Relaxed surfaces of GeTeB2 (I-42d)

Miller indices refer to the conventional cell with roughly a = 4.9 Å, c = 9.8 Å. A slab's termination, or an adsorbate's site, needn't be the most stable one. Unless it was free, the lattice is the bulk crystal's, which may come from another functional.

A (100) slab (20 B, 10 Ge and 10 Te atoms), relaxed in r2SCAN:
40
Lattice="5.0509 0 0 0 10.109 0 0 0 26.8872" pbc="T T F"
B 2.493 6.597 7.93
B 3.719 7.681 8.022
Te 4.77 2.786 8.279
Te 2.766 9.889 8.308
Ge 2.649 4.701 8.424
Ge 0.602 7.534 8.393
B 3.625 6.537 9.437
B 1.293 3.727 9.631
B 3.792 1.297 9.723
B 1.243 8.981 9.716
Te 0.018 5.177 10.847
Ge 0.025 0.117 10.886
Ge 2.489 2.505 10.884
Te 2.532 7.708 11.045
B 1.255 1.339 12.066
B 3.615 3.856 12.109
B 3.966 8.968 12.192
B 1.253 6.408 12.355
Te 2.525 0.102 13.444
Te 0 2.632 13.444
Ge 2.525 5.093 13.444
Ge 0 7.691 13.444
B 3.798 6.408 14.533
B 1.085 8.968 14.696
B 3.795 1.339 14.821
B 1.435 3.856 14.778
Te 2.518 7.708 15.842
Ge 5.025 0.117 16.001
Ge 2.562 2.505 16.004
Te 5.032 5.177 16.04
B 1.259 1.297 17.164
B 3.808 8.981 17.172
B 3.758 3.727 17.256
B 1.426 6.537 17.45
Ge 2.401 4.701 18.464
Ge 4.449 7.534 18.494
Te 0.281 2.786 18.608
Te 2.285 9.889 18.579
B 1.332 7.681 18.865
B 2.558 6.597 18.958

A (100) slab (20 B, 10 Ge and 10 Te atoms), relaxed in r2SCAN with the first 12 atoms held:
40
Lattice="5.0509 0 0 0 10.109 0 0 0 26.7407" pbc="T T F"
B 3.788 6.318 12.034
B 1.409 3.791 12.181
B 1.116 8.845 12.181
B 3.788 1.264 12.327
Ge 0 0 13.444
Ge 2.525 2.527 13.444
Te 0 5.054 13.444
Te 2.525 7.582 13.444
B 1.263 1.264 14.56
B 3.642 3.791 14.706
B 3.935 8.845 14.706
B 1.263 6.318 14.853
B 0.398 1.205 6.91
B 2.128 1.322 6.91
B 3.788 1.264 6.951
Te 0.245 4.845 8.293
Te 2.281 7.792 8.293
Ge 2.352 2.706 8.535
Ge 0.173 9.931 8.535
B 1.263 1.264 9.632
B 3.726 3.874 9.609
B 3.851 8.763 9.609
B 1.263 6.318 9.727
Ge 2.539 5.1 10.891
Ge 5.038 7.536 10.891
Te 5 2.533 10.955
Te 2.576 10.104 10.955
Te 0.02 2.55 15.94
Te 2.505 10.086 15.94
Ge 2.531 5.092 15.987
Ge 5.045 7.544 15.987
B 3.788 6.318 17.191
B 3.788 1.264 17.312
B 1.327 3.888 17.259
B 1.199 8.748 17.259
Ge 2.524 2.555 18.357
Ge 0.001 10.081 18.357
Te 4.935 4.959 18.612
Te 2.641 7.677 18.612
B 1.263 1.264 19.16
